Relaxed surfaces of Y4C5 (Pbam)

Miller indices refer to the conventional cell with roughly a = 6.6 Å, b = 12.0 Å, c = 3.7 Å. A slab's termination, or an adsorbate's site, needn't be the most stable one. Unless it was free, the lattice is the bulk crystal's, which may come from another functional.

A (110) slab (20 C and 16 Y atoms), relaxed in RPBE:
36
Lattice="3.7053 0 0 0 13.7671 0 0 0 26.3192" pbc="T T F"
C 1.853 12.1 7.958
C 1.853 13.376 8.017
Y 0 4.973 8.614
Y 1.853 9.711 8.676
C 1.853 7.303 9.024
Y 1.853 1.888 9.104
C 1.853 6.118 9.646
Y 0 12.511 9.728
C 0 3.232 10.162
C 0 10.126 10.205
C 1.853 0.284 10.838
Y 0 7.67 10.797
Y 1.853 4.419 11.432
C 1.853 12.983 11.659
Y 1.853 10.436 11.936
Y 0 1.46 12.008
C 1.853 8.06 12.462
C 1.853 6.761 12.777
C 1.853 2.91 13.542
C 1.853 1.611 13.858
Y 0 8.211 14.311
Y 1.853 13.003 14.383
C 1.853 10.455 14.66
Y 1.853 5.252 14.887
Y 0 2.001 15.522
C 1.853 9.387 15.481
C 0 13.312 16.115
C 0 6.439 16.157
Y 0 10.927 16.591
C 1.853 3.554 16.673
Y 1.853 7.783 17.215
C 1.853 2.368 17.295
Y 1.853 13.727 17.643
Y 0 4.698 17.706
C 1.853 10.062 18.302
C 1.853 11.338 18.361

A (110) slab with C added as an adsorbate (41 C and 32 Y atoms), relaxed in RPBE with the first 48 atoms held:
73
Lattice="7.4107 0 0 0 13.7671 0 0 0 26.3192" pbc="T T F"
C 1.853 12.1 6.708
C 5.558 12.1 6.708
C 1.853 13.376 6.767
C 5.558 13.376 6.767
Y 0 4.973 7.364
Y 3.705 4.973 7.364
Y 1.853 9.711 7.426
Y 5.558 9.711 7.426
C 1.853 7.303 7.774
C 5.558 7.303 7.774
Y 1.853 1.888 7.854
Y 5.558 1.888 7.854
C 1.853 6.118 8.396
C 5.558 6.118 8.396
Y 0 12.511 8.478
Y 3.705 12.511 8.478
C 0 3.232 8.912
C 3.705 3.232 8.912
C 0 10.126 8.955
C 3.705 10.126 8.955
Y 0 7.67 9.547
Y 3.705 7.67 9.547
C 1.853 0.284 9.588
C 5.558 0.284 9.588
Y 1.853 4.419 10.182
Y 5.558 4.419 10.182
C 1.853 12.983 10.409
C 5.558 12.983 10.409
Y 1.853 10.436 10.686
Y 5.558 10.436 10.686
Y 0 1.46 10.758
Y 3.705 1.46 10.758
C 1.853 8.06 11.212
C 5.558 8.06 11.212
C 1.853 6.761 11.527
C 5.558 6.761 11.527
C 1.853 2.91 12.292
C 5.558 2.91 12.292
C 1.853 1.611 12.608
C 5.558 1.611 12.608
Y 0 8.211 13.061
Y 3.705 8.211 13.061
Y 1.853 13.003 13.133
Y 5.558 13.003 13.133
C 1.853 10.455 13.41
C 5.558 10.455 13.41
Y 1.853 5.252 13.637
Y 5.558 5.252 13.637
Y 0 1.976 14.22
C 1.864 9.397 14.242
C 5.547 9.397 14.242
Y 3.705 2.001 14.275
C 0 6.706 14.688
C 0 13.293 14.84
C 3.705 6.444 14.906
C 3.705 13.299 14.874
C 1.903 3.532 15.385
C 5.508 3.532 15.385
Y 0 10.922 15.357
Y 3.705 10.926 15.352
C 0 5.931 15.778
C 1.852 2.346 16.035
C 5.559 2.346 16.035
Y 1.875 7.805 16.001
Y 5.536 7.805 16.001
Y 1.849 13.722 16.389
Y 5.562 13.722 16.389
Y 3.705 4.691 16.453
Y 0 3.974 16.854
C 1.865 10.057 17.065
C 5.546 10.057 17.065
C 1.857 11.335 17.119
C 5.554 11.335 17.119

A (110) slab with C added as an adsorbate (41 C and 32 Y atoms), relaxed in RPBE with the first 48 atoms held:
73
Lattice="7.4107 0 0 0 13.7671 0 0 0 26.3192" pbc="T T F"
C 1.853 12.1 6.708
C 5.558 12.1 6.708
C 1.853 13.376 6.767
C 5.558 13.376 6.767
Y 0 4.973 7.364
Y 3.705 4.973 7.364
Y 1.853 9.711 7.426
Y 5.558 9.711 7.426
C 1.853 7.303 7.774
C 5.558 7.303 7.774
Y 1.853 1.888 7.854
Y 5.558 1.888 7.854
C 1.853 6.118 8.396
C 5.558 6.118 8.396
Y 0 12.511 8.478
Y 3.705 12.511 8.478
C 0 3.232 8.912
C 3.705 3.232 8.912
C 0 10.126 8.955
C 3.705 10.126 8.955
Y 0 7.67 9.547
Y 3.705 7.67 9.547
C 1.853 0.284 9.588
C 5.558 0.284 9.588
Y 1.853 4.419 10.182
Y 5.558 4.419 10.182
C 1.853 12.983 10.409
C 5.558 12.983 10.409
Y 1.853 10.436 10.686
Y 5.558 10.436 10.686
Y 0 1.46 10.758
Y 3.705 1.46 10.758
C 1.853 8.06 11.212
C 5.558 8.06 11.212
C 1.853 6.761 11.527
C 5.558 6.761 11.527
C 1.853 2.91 12.292
C 5.558 2.91 12.292
C 1.853 1.611 12.608
C 5.558 1.611 12.608
Y 0 8.211 13.061
Y 3.705 8.211 13.061
Y 1.853 13.003 13.133
Y 5.558 13.003 13.133
C 1.853 10.455 13.41
C 5.558 10.455 13.41
Y 1.853 5.252 13.637
Y 5.558 5.252 13.637
Y 0 1.996 14.282
Y 3.705 2.01 14.28
C 1.857 9.407 14.273
C 5.554 9.407 14.273
C 3.705 13.314 14.849
C 0 6.447 14.902
C 3.705 6.442 14.888
C 0 13.341 14.863
Y 0 10.927 15.243
C 1.866 3.542 15.437
C 5.545 3.542 15.437
Y 3.705 10.974 15.384
Y 1.764 7.784 15.984
Y 5.647 7.784 15.984
C 1.851 2.35 16.054
C 5.56 2.35 16.054
Y 1.861 13.708 16.391
Y 5.55 13.708 16.391
Y 0 4.671 16.454
Y 3.705 4.739 16.463
C 1.926 11.257 17.12
C 5.485 11.257 17.12
C 0 9.442 17.351
C 1.122 10.294 17.397
C 6.289 10.294 17.397

A (110) slab (40 C and 32 Y atoms), relaxed in RPBE with the first 48 atoms held:
72
Lattice="7.4107 0 0 0 13.7671 0 0 0 26.3192" pbc="T T F"
C 1.853 12.1 6.708
C 5.558 12.1 6.708
C 1.853 13.376 6.767
C 5.558 13.376 6.767
Y 0 4.973 7.364
Y 3.705 4.973 7.364
Y 1.853 9.711 7.426
Y 5.558 9.711 7.426
C 1.853 7.303 7.774
C 5.558 7.303 7.774
Y 1.853 1.888 7.854
Y 5.558 1.888 7.854
C 1.853 6.118 8.396
C 5.558 6.118 8.396
Y 0 12.511 8.478
Y 3.705 12.511 8.478
C 0 3.232 8.912
C 3.705 3.232 8.912
C 0 10.126 8.955
C 3.705 10.126 8.955
Y 0 7.67 9.547
Y 3.705 7.67 9.547
C 1.853 0.284 9.588
C 5.558 0.284 9.588
Y 1.853 4.419 10.182
Y 5.558 4.419 10.182
C 1.853 12.983 10.409
C 5.558 12.983 10.409
Y 1.853 10.436 10.686
Y 5.558 10.436 10.686
Y 0 1.46 10.758
Y 3.705 1.46 10.758
C 1.853 8.06 11.212
C 5.558 8.06 11.212
C 1.853 6.761 11.527
C 5.558 6.761 11.527
C 1.853 2.91 12.292
C 5.558 2.91 12.292
C 1.853 1.611 12.608
C 5.558 1.611 12.608
Y 0 8.211 13.061
Y 3.705 8.211 13.061
Y 1.853 13.003 13.133
Y 5.558 13.003 13.133
C 1.853 10.455 13.41
C 5.558 10.455 13.41
Y 1.853 5.252 13.637
Y 5.558 5.252 13.637
C 1.853 9.387 14.231
C 5.558 9.387 14.231
Y 0 2.001 14.275
Y 3.705 2.001 14.274
C 0 6.441 14.908
C 3.705 6.44 14.906
C 0 13.309 14.864
C 3.705 13.309 14.863
Y 0 10.927 15.344
Y 3.705 10.927 15.343
C 1.853 3.554 15.418
C 5.558 3.554 15.418
C 1.853 2.369 16.041
C 5.558 2.369 16.041
Y 1.853 7.783 15.963
Y 5.558 7.783 15.963
Y 1.853 13.727 16.393
Y 5.558 13.727 16.393
Y 0 4.695 16.452
Y 3.705 4.695 16.453
C 1.853 10.062 17.054
C 5.558 10.062 17.054
C 1.853 11.338 17.113
C 5.558 11.338 17.113

A (110) slab with N added as an adsorbate (40 C, 1 N and 32 Y atoms), relaxed in RPBE with the first 48 atoms held:
73
Lattice="7.4107 0 0 0 13.7671 0 0 0 26.3192" pbc="T T F"
C 1.853 12.1 6.708
C 5.558 12.1 6.708
C 1.853 13.376 6.767
C 5.558 13.376 6.767
Y 0 4.973 7.364
Y 3.705 4.973 7.364
Y 1.853 9.711 7.426
Y 5.558 9.711 7.426
C 1.853 7.303 7.774
C 5.558 7.303 7.774
Y 1.853 1.888 7.854
Y 5.558 1.888 7.854
C 1.853 6.118 8.396
C 5.558 6.118 8.396
Y 0 12.511 8.478
Y 3.705 12.511 8.478
C 0 3.232 8.912
C 3.705 3.232 8.912
C 0 10.126 8.955
C 3.705 10.126 8.955
Y 0 7.67 9.547
Y 3.705 7.67 9.547
C 1.853 0.284 9.588
C 5.558 0.284 9.588
Y 1.853 4.419 10.182
Y 5.558 4.419 10.182
C 1.853 12.983 10.409
C 5.558 12.983 10.409
Y 1.853 10.436 10.686
Y 5.558 10.436 10.686
Y 0 1.46 10.758
Y 3.705 1.46 10.758
C 1.853 8.06 11.212
C 5.558 8.06 11.212
C 1.853 6.761 11.527
C 5.558 6.761 11.527
C 1.853 2.91 12.292
C 5.558 2.91 12.292
C 1.853 1.611 12.608
C 5.558 1.611 12.608
Y 0 8.211 13.061
Y 3.705 8.211 13.061
Y 1.853 13.003 13.133
Y 5.558 13.003 13.133
C 1.853 10.455 13.41
C 5.558 10.455 13.41
Y 1.853 5.252 13.637
Y 5.558 5.252 13.637
C 1.853 9.38 14.222
C 5.558 9.391 14.202
Y 3.707 1.983 14.263
Y 7.409 1.983 14.263
C 0.027 6.472 14.806
C 3.678 6.472 14.806
C 0.003 13.309 14.872
C 3.702 13.309 14.872
Y 0.015 10.924 15.347
Y 3.69 10.924 15.347
C 5.558 3.505 15.351
C 1.853 3.544 15.512
Y 1.853 7.788 15.911
C 5.558 2.341 16
C 1.853 2.383 16.113
Y 5.558 7.68 16.08
Y 1.853 13.689 16.399
Y 5.558 13.712 16.393
Y 3.874 4.781 16.576
Y 7.242 4.781 16.576
C 5.558 10.052 17.042
C 1.853 10.032 17.063
C 1.853 11.31 17.112
C 5.558 11.327 17.103
N 5.558 5.858 17.366

A (110) slab (20 C and 16 Y atoms), relaxed in r2SCAN:
36
Lattice="3.6733 0 0 0 13.6593 0 0 0 26.1908" pbc="T T F"
C 1.837 11.985 7.938
C 1.837 13.247 7.988
Y 0 4.95 8.588
Y 1.837 9.602 8.645
C 1.837 7.211 9.012
Y 1.837 1.863 9.061
C 1.837 6.041 9.642
Y 0 12.396 9.693
C 0 3.193 10.119
C 0 10.027 10.168
C 1.837 0.268 10.78
Y 0 7.583 10.765
Y 1.837 4.356 11.39
C 1.837 12.868 11.598
Y 1.837 10.339 11.883
Y 0 1.416 11.952
C 1.837 7.982 12.409
C 1.837 6.693 12.714
C 1.837 2.851 13.477
C 1.837 1.561 13.782
Y 0 8.127 14.239
Y 1.837 12.864 14.308
C 1.837 10.335 14.593
Y 1.837 5.188 14.801
Y 0 1.961 15.425
C 1.837 9.275 15.41
C 0 13.176 16.023
C 0 6.351 16.072
C 1.837 3.502 16.549
Y 0 10.807 16.498
Y 1.837 7.68 17.13
C 1.837 2.332 17.178
Y 1.837 13.601 17.546
Y 0 4.593 17.603
C 1.837 9.956 18.203
C 1.837 11.218 18.253

A (130) slab (30 C and 24 Y atoms), relaxed in r2SCAN with the first 20 atoms held:
54
Lattice="3.6733 0 0 0 23.1126 0 0 0 25.4021" pbc="T T F"
Y 0 21.023 10.928
Y 0 7.178 11.062
C 1.837 9.039 11.227
Y 1.837 4.255 11.434
Y 0 10.67 11.656
C 1.837 22.16 12.173
C 1.837 12.575 12.253
Y 1.837 15.284 12.307
C 1.837 8.59 12.472
C 0 5.364 12.701
C 0 16.92 12.701
C 1.837 2.137 12.93
Y 1.837 18.557 13.095
C 1.837 21.265 13.149
C 1.837 11.68 13.229
Y 0 0.058 13.746
Y 1.837 6.473 13.968
C 1.837 1.689 14.176
Y 0 3.55 14.34
Y 0 12.818 14.474
Y 3.67 1.679 7.809
C 1.832 3.534 7.77
Y 1.835 21.668 8.132
Y 3.67 5.04 8.326
C 1.834 2.884 8.961
C 1.843 7.121 9.049
Y 1.919 9.648 8.96
C 3.673 22.85 9.176
C 0.145 11.257 9.348
C 1.814 19.785 9.608
Y 2.046 12.89 9.679
C 1.835 6.015 9.784
C 0.7 14.929 9.76
C 1.616 15.815 9.758
Y 3.548 17.51 10.305
Y 1.838 0.863 10.578
C 1.778 19.145 10.766
C 1.895 14.696 14.636
Y 1.835 9.865 14.824
Y 0.125 16.33 15.098
C 1.839 4.713 15.619
C 2.057 18.026 15.644
C 2.974 18.911 15.642
Y 1.628 20.95 15.723
C 1.859 14.056 15.794
C 3.529 22.583 16.054
C 0.001 10.99 16.226
Y 1.755 1.079 16.442
C 1.83 3.606 16.353
C 1.839 7.843 16.441
Y 0.003 5.687 17.076
Y 1.838 12.172 17.27
C 1.841 7.194 17.632
Y 0.003 9.048 17.593

A (021) slab (40 C and 32 Y atoms), relaxed in r2SCAN:
72
Lattice="6.5918 0 0 0 14.0391 0 0 0 27.2871" pbc="T T F"
Y 4.769 6.607 7.742
Y 5.119 13.627 7.742
Y 4.136 3.06 7.923
Y 5.752 10.08 7.923
C 3.175 0.714 8.48
C 0.121 7.733 8.48
C 5.835 1.506 8.857
C 3.496 5.052 8.949
C 4.053 8.525 8.857
C 6.391 12.072 8.949
C 2.488 1.675 9.032
C 0.808 8.695 9.032
C 5.905 2.597 9.613
C 3.983 9.616 9.613
Y 0.808 0.044 10.095
Y 2.488 7.064 10.095
Y 1.709 3.681 10.174
Y 1.587 10.701 10.174
Y 4.954 4.587 10.837
Y 4.933 11.607 10.837
Y 4.099 1.195 10.91
Y 5.788 8.214 10.91
C 0.76 5.678 11.445
C 2.536 12.698 11.445
C 4.184 6.567 12.004
C 5.703 13.587 12.004
C 3.288 3.168 12.095
C 0.849 6.808 12.141
C 0.008 10.188 12.095
C 2.447 13.827 12.141
C 6.137 0.609 12.652
C 3.751 7.628 12.652
Y 1.696 1.762 13.331
Y 2.562 5.157 13.271
Y 1.6 8.782 13.331
Y 0.734 12.177 13.271
Y 4.896 2.666 13.956
Y 5.857 6.29 14.016
Y 4.992 9.685 13.956
Y 4.03 13.31 14.016
C 0.455 3.819 14.635
C 2.841 10.839 14.635
C 4.145 4.64 15.146
C 5.743 11.659 15.146
C 3.304 1.26 15.192
C 6.584 8.279 15.192
C 0.888 4.88 15.283
C 2.407 11.9 15.283
C 4.056 5.769 15.842
C 5.832 12.789 15.842
Y 2.492 3.233 16.377
Y 1.659 6.86 16.45
Y 0.803 10.253 16.377
Y 1.637 13.88 16.45
Y 4.883 0.747 17.113
Y 5.005 7.766 17.113
Y 5.784 4.384 17.192
Y 4.104 11.404 17.192
C 0.687 1.831 17.675
C 2.609 8.851 17.675
C 4.104 2.753 18.255
C 0.201 6.396 18.339
C 5.784 9.772 18.255
C 3.095 13.415 18.339
C 0.757 2.922 18.43
C 2.539 9.942 18.43
C 3.417 3.714 18.807
C 6.471 10.734 18.807
Y 2.456 1.368 19.364
Y 0.84 8.387 19.364
Y 1.473 4.84 19.545
Y 1.823 11.86 19.545

A (131) slab (50 C and 40 Y atoms), relaxed in r2SCAN:
90
Lattice="7.5462 0 0 -2.1821 15.3553 0 0 0 29.9602" pbc="T T F"
C 4.194 0.893 8.414
C 2.197 15.004 8.49
Y -0.46 11.148 8.629
C 5.394 12.862 8.745
Y -0.324 14.887 8.953
C 4.879 13.991 9.155
Y 2.702 12.765 9.264
Y 3.211 2.697 9.664
C 1.122 1.596 10.075
C 0.27 12.755 10.142
Y 6.346 0.675 10.156
C -0.181 9.445 10.163
C 2.579 4.742 10.757
Y 4.999 5.641 10.823
Y 5.231 9.289 11.055
C 3.541 11.04 11.108
C 0.323 13.773 11.051
Y 0.381 3.617 11.172
C 5.047 3.034 11.258
Y 0.568 7.53 11.331
Y 5.433 12.958 11.407
C 2.596 5.756 11.598
C 3.02 12.124 11.637
Y 0.681 10.939 11.74
Y 1.568 0.548 12.19
C 5.6 3.748 12.261
C 5.827 7.236 12.35
C 4.601 15.046 12.458
C 5.912 10.787 12.762
Y 2.35 14.087 12.78
C 0.895 2.615 13.344
Y 3.276 3.736 13.256
C 1.464 8.907 13.323
Y 3.487 7.184 13.453
Y 6.164 1.679 13.66
C -1.502 11.764 13.65
Y 3.546 10.942 13.803
C 3.526 0.935 13.887
Y 6.297 5.359 13.96
C 0.822 3.678 14.141
C 1.242 9.978 14.085
Y -1.079 8.84 14.201
Y 5.153 13.934 14.686
C 3.814 1.828 14.807
C 3.97 5.298 14.98
C 2.879 12.975 14.98
C 4.127 8.768 15.153
Y 0.605 12.017 15.275
Y 1.473 1.755 15.759
C -0.428 6.917 15.819
C 6.698 0.618 15.876
Y 1.644 5.237 16
C 4.415 9.66 16.073
Y 2.212 15.009 16.157
Y 1.776 8.916 16.3
C -0.286 14.187 16.31
Y 4.454 3.411 16.507
C 6.476 1.689 16.638
C -0.501 7.98 16.616
Y 4.664 6.86 16.704
Y 3.408 11.864 17.18
C -0.154 15.164 17.199
C 1.157 10.905 17.502
C 2.113 3.36 17.61
C 2.34 6.847 17.7
Y -1.174 10.048 17.771
Y 5.077 15.011 18.22
C 2.739 13.826 18.323
C 5.344 4.839 18.362
Y -0.174 3.066 18.629
Y 0.326 12.993 18.554
C 2.893 7.561 18.702
Y 0.013 6.978 18.788
Y 2.709 1.307 18.905
C 5.435 12.178 18.909
C 2.217 14.911 18.852
Y 2.942 4.954 19.137
C 5.362 5.853 19.203
C 0.575 1.151 19.797
Y 1.594 9.92 19.804
C 5.489 13.196 19.818
C -0.728 9 19.886
Y 4.73 7.899 20.296
Y 3.056 13.186 20.696
C 0.879 11.96 20.805
Y -1.464 11.064 21.008
C 0.365 13.089 21.216
Y -1.328 14.803 21.332
C 3.746 9.703 21.546
C 3.561 10.947 21.47

A (250) slab (60 C and 48 Y atoms), relaxed in r2SCAN with the first 45 atoms held:
108
Lattice="3.6733 0 0 0 40.7284 0 0 0 28.241" pbc="T T F"
C 1.837 8.273 11.842
C 1.837 38.966 11.949
C 0 33.7 12.036
C 1.837 28.434 12.123
C 1.837 18.399 12.229
Y 0 9.863 12.407
Y 1.837 23.183 12.423
Y 0 20.24 12.549
Y 1.837 35.298 12.566
C 1.837 37.993 12.846
C 1.837 1.253 12.962
C 0 4.487 13.004
C 1.837 7.722 13.046
C 1.837 11.711 13.162
Y 1.837 14.405 13.442
Y 0 29.464 13.459
Y 1.837 26.52 13.585
Y 0 39.841 13.6
C 1.837 31.305 13.779
C 1.837 21.269 13.885
C 0 16.003 13.972
C 1.837 10.737 14.059
C 1.837 0.702 14.165
Y 0 32.894 14.344
Y 1.837 5.486 14.359
Y 0 2.543 14.485
Y 1.837 17.601 14.502
C 1.837 20.296 14.782
C 1.837 24.284 14.898
C 0 27.519 14.94
C 1.837 30.753 14.982
C 1.837 34.742 15.098
Y 0 11.767 15.395
Y 1.837 37.437 15.378
Y 1.837 8.823 15.521
Y 0 22.144 15.537
C 1.837 13.608 15.715
C 1.837 3.572 15.821
C 0 39.035 15.908
C 1.837 33.769 15.995
C 1.837 23.733 16.102
Y 0 15.197 16.28
Y 1.837 28.518 16.295
Y 0 25.574 16.421
Y 1.837 40.632 16.438
Y 0 1.23 7.824
C 1.837 3.082 7.936
Y 1.837 38.824 7.887
Y 0 4.526 8.636
C 0 39.92 9.034
C 1.837 2.333 9.064
C 1.837 36.87 9.196
C 1.837 6.521 9.522
Y 1.837 8.997 9.623
Y 1.837 21.122 9.798
Y 0 24.276 9.754
Y 0 34.607 9.825
C 1.837 26.134 9.884
C 0 10.596 10.127
C 1.837 5.36 10.166
C 1.837 36.07 10.266
Y 1.837 0.18 10.508
C 1.837 15.672 10.522
Y 1.837 12.075 10.571
Y 0 27.587 10.552
Y 0 37.93 10.641
C 1.837 14.481 10.908
C 0 22.217 10.944
C 1.837 25.376 11.009
C 1.837 19.178 11.155
Y 0 6.443 11.534
C 1.837 29.58 11.471
Y 1.837 32.035 11.535
Y 1.837 3.474 11.65
Y 0 16.934 11.552
C 1.837 6.596 16.797
C 1.837 12.866 16.794
C 1.837 2.739 16.851
C 0 9.829 16.967
C 1.837 17.541 17.021
Y 0 34.764 17.276
Y 0 4.561 17.421
C 1.837 16.351 17.411
Y 1.837 19.934 17.372
Y 1.837 31.814 17.425
C 1.837 36.575 17.588
C 0 21.415 17.814
C 1.837 26.646 17.787
C 1.837 6.141 18.046
Y 1.837 10.869 18.168
Y 1.837 23.014 18.324
Y 0 38.077 18.258
Y 0 7.927 18.439
C 1.837 25.484 18.429
C 1.837 35.847 18.691
C 1.837 29.665 18.874
C 0 32.802 18.904
C 1.837 39.464 19.04
C 1.837 40.712 19.081
Y 1.837 2.369 19.308
Y 0 27.478 19.315
C 0 3.856 19.776
C 1.837 9.05 19.839
C 1.837 28.928 20.012
Y 1.837 33.899 20.044
Y 0 30.77 20.121
Y 1.837 5.375 20.254
C 1.837 7.889 20.343

A (120) slab (30 C and 24 Y atoms), relaxed in r2SCAN with the first 23 atoms held:
54
Lattice="3.6733 0 0 0 17.8026 0 0 0 29.1022" pbc="T T F"
Y 1.837 11.294 12.021
Y 1.837 2.457 12.08
Y 0 5.397 12.274
C 1.837 13.942 12.593
C 1.837 7.192 12.793
C 1.837 0.092 13.142
C 0 3.303 13.535
Y 0 8.711 13.527
Y 0 15.697 13.544
C 1.837 6.513 13.929
C 1.837 17.216 14.278
C 1.837 10.466 14.478
Y 0 1.208 14.796
Y 1.837 4.148 14.991
Y 1.837 13.114 15.05
C 1.837 9.4 15.264
C 0 14.645 15.75
C 1.837 2.086 16.237
Y 1.837 7.339 16.509
Y 1.837 16.175 16.451
Y 0 10.278 16.704
C 1.837 1.021 17.022
C 1.837 12.074 17.222
Y 1.837 15.336 7.776
Y 0 0.648 8.044
C 1.837 2.468 8.34
C 1.837 13.262 8.87
C 0 16.301 9.039
Y 0 3.839 9.177
Y 0 10.956 9.189
C 1.837 1.618 9.395
C 1.837 12.337 9.835
C 1.837 5.699 10.312
Y 0 14.144 10.421
Y 1.837 8.157 10.629
Y 1.837 17.117 10.605
C 1.837 4.475 10.806
C 0 9.776 11.206
C 1.837 15.042 11.849
C 1.837 5.045 17.56
Y 0 2.881 17.913
Y 0 13.497 18.022
C 0 8.194 18.05
C 1.837 11.216 18.216
C 1.837 4.344 18.694
C 1.837 15.885 18.997
C 1.837 14.643 19.142
Y 0 6.111 19.265
Y 1.837 9.067 19.367
Y 1.837 0.44 19.507
C 0 1.863 20.121
Y 1.837 3.346 20.792
C 1.837 7.038 20.797
C 1.837 5.826 21.165

A (230) slab (50 C and 40 Y atoms), relaxed in r2SCAN with the first 44 atoms held:
90
Lattice="3.6733 0 0 0 31.0414 0 0 0 30.1492" pbc="T T F"
C 1.837 11.154 11.932
Y 1.837 6.984 12.11
C 1.837 25.774 12.337
Y 0 20.463 12.515
C 1.837 18.231 12.6
Y 1.837 1.059 12.731
Y 0 12.857 12.701
C 0 8.399 13.022
Y 0 3.941 13.343
Y 1.837 15.738 13.313
C 1.837 29.608 13.444
Y 0 27.376 13.529
C 1.837 22.065 13.707
Y 1.837 9.814 13.934
C 1.837 5.644 14.112
C 0 1.688 14.292
C 1.837 13.52 14.252
C 1.837 20.898 14.333
C 1.837 28.774 14.472
Y 1.837 24.604 14.651
C 1.837 12.353 14.878
C 1.837 4.81 15.14
Y 0 7.042 15.056
Y 0 30.477 15.242
Y 1.837 18.68 15.272
C 0 26.019 15.563
Y 1.837 2.317 15.854
Y 0 21.562 15.884
C 1.837 16.187 15.985
Y 0 13.955 16.069
C 1.837 8.644 16.248
Y 1.837 27.434 16.474
C 1.837 23.265 16.653
C 1.837 0.099 16.792
C 0 19.309 16.833
C 1.837 7.477 16.873
C 1.837 15.353 17.013
Y 1.837 11.183 17.191
C 1.837 29.974 17.418
Y 0 24.663 17.596
C 1.837 22.43 17.681
Y 1.837 5.259 17.812
Y 0 17.056 17.782
C 0 12.598 18.103
Y 1.837 27.837 7.775
Y 0 30.887 8.486
Y 0 23.333 8.553
C 1.837 25.632 8.573
C 1.837 17.914 8.958
C 1.837 1.617 9.053
C 1.837 16.663 9.133
C 0 28.619 9.158
C 1.837 24.582 9.404
Y 1.837 20.354 9.594
C 1.837 0.606 9.955
Y 0 2.861 10.051
Y 0 26.288 10.218
Y 1.837 14.445 10.251
C 0 21.855 10.361
Y 0 17.393 10.782
Y 1.837 29.202 10.824
Y 0 9.856 11.106
C 1.837 12.156 11.056
Y 1.837 23.223 11.413
C 1.837 4.551 11.453
C 1.837 19.084 11.573
C 0 15.144 11.675
C 1.837 3.265 11.757
C 1.837 26.968 11.76
Y 1.837 19.997 18.32
Y 0 8.172 18.406
C 1.837 2.852 18.526
Y 0 0.685 18.571
C 1.837 25.694 18.744
Y 1.837 14.101 18.981
C 1.837 26.902 19.053
C 1.837 9.895 19.226
C 0 5.901 19.447
C 1.837 17.797 19.4
C 1.837 2.015 19.564
C 1.837 16.546 19.599
Y 1.837 29.131 19.837
Y 0 11.199 20.019
C 1.837 8.873 20.073
Y 0 3.686 20.372
C 0 30.446 20.642
Y 1.837 6.602 20.87
Y 1.837 0.759 21.512
C 1.837 4.405 22.023
C 1.837 3.156 22.224

A (311) slab (60 C and 48 Y atoms), relaxed in r2SCAN:
108
Lattice="12.5147 0 0 -3.2345 12.4268 0 0 0 26.6494" pbc="T T F"
Y 8.224 5.559 7.846
C 7.088 2.866 7.855
C 8.359 3.156 7.979
C 2.581 0.882 8.2
Y 4.9 1.818 8.243
Y 10.304 8.279 8.385
C 1.528 0.273 8.561
Y 8.061 0.673 8.599
C 10.321 5.883 8.787
C 5.714 10.792 8.812
C 2.573 12.086 8.916
Y 10.482 3.487 9.121
C 0.004 8.672 9.118
Y 0.374 11.165 9.109
C 6.9 11.215 9.097
Y 3.5 9.92 9.239
Y 7.008 8.707 9.611
C 5.901 5.922 9.675
Y 0.073 6.255 9.706
C 1.2 8.697 9.719
C 7.152 6.258 9.887
C 1.355 4.11 10.116
Y 3.681 4.951 10.058
Y 9.219 11.42 10.125
Y 6.924 3.638 10.337
C 0.209 3.527 10.399
C 9.258 8.927 10.443
C 4.621 2.714 10.467
C 9.157 2.039 10.63
Y 2.352 1.819 10.664
C 7.965 1.453 10.889
Y 9.344 6.453 10.964
Y 5.736 0.515 11.177
C 4.778 9.151 11.211
C -1.064 11.619 11.158
Y -1.022 9.134 11.491
Y 5.957 11.673 11.48
C 0.183 11.842 11.564
C 6 9.212 11.787
Y 2.514 7.9 11.855
Y 11.401 1.949 12.037
C -0.944 6.563 12.037
C 0.327 6.968 12.125
Y 5.808 6.654 12.179
C 3.565 5.708 12.388
C 8.178 11.904 12.419
Y 1.327 4.748 12.64
C 6.826 4.428 12.701
C 8.059 4.894 12.665
Y 8.204 9.432 12.721
Y 4.584 3.494 12.886
C 1.091 2.155 12.955
C 2.36 2.427 13.241
Y 8.136 2.237 13.324
Y -2.09 12.127 13.325
C 3.686 11.937 13.408
C 4.955 12.209 13.695
Y 1.461 10.87 13.763
Y 10.356 4.931 13.929
C -0.781 9.936 13.948
C -2.014 9.469 13.984
Y 4.719 9.616 14.01
C 10.383 2.459 14.23
C 2.481 8.655 14.262
C 5.718 7.395 14.525
Y 0.238 7.71 14.47
C 6.99 7.8 14.612
Y 7.159 12.415 14.612
Y 3.531 6.464 14.794
C 0.046 5.151 14.862
C 5.863 2.522 15.086
Y 0.088 2.691 15.169
Y 7.067 5.23 15.159
C 1.267 5.212 15.438
Y 3.544 1.422 15.472
C 7.11 2.745 15.491
Y 9.216 7.911 15.686
C 1.315 0.484 15.76
Y 6.928 0.118 15.985
C -3.111 12.325 16.019
C 9.303 5.437 16.206
C 1.425 11.65 16.182
Y -0.878 10.726 16.312
C 5.836 10.837 16.251
Y 9.342 2.944 16.524
C 4.691 10.254 16.533
Y 2.365 9.413 16.592
C -1.106 8.106 16.763
C 4.845 5.667 16.931
Y 5.972 8.109 16.944
Y -0.962 5.657 17.038
C 0.145 8.442 16.975
Y 2.546 4.443 17.411
Y 5.672 3.199 17.541
C 6.042 5.691 17.532
Y 8.079 10.877 17.529
C 11.66 3.149 17.552
C 3.473 2.278 17.733
C 0.332 3.572 17.837
C 8.239 8.481 17.863
Y 1.22 1.264 18.05
C 7.752 1.664 18.088
Y 8.256 6.084 18.264
Y 4.38 0.118 18.407
C 6.699 1.055 18.449
C -2.313 11.207 18.671
Y -2.179 8.805 18.803
C -1.042 11.498 18.794
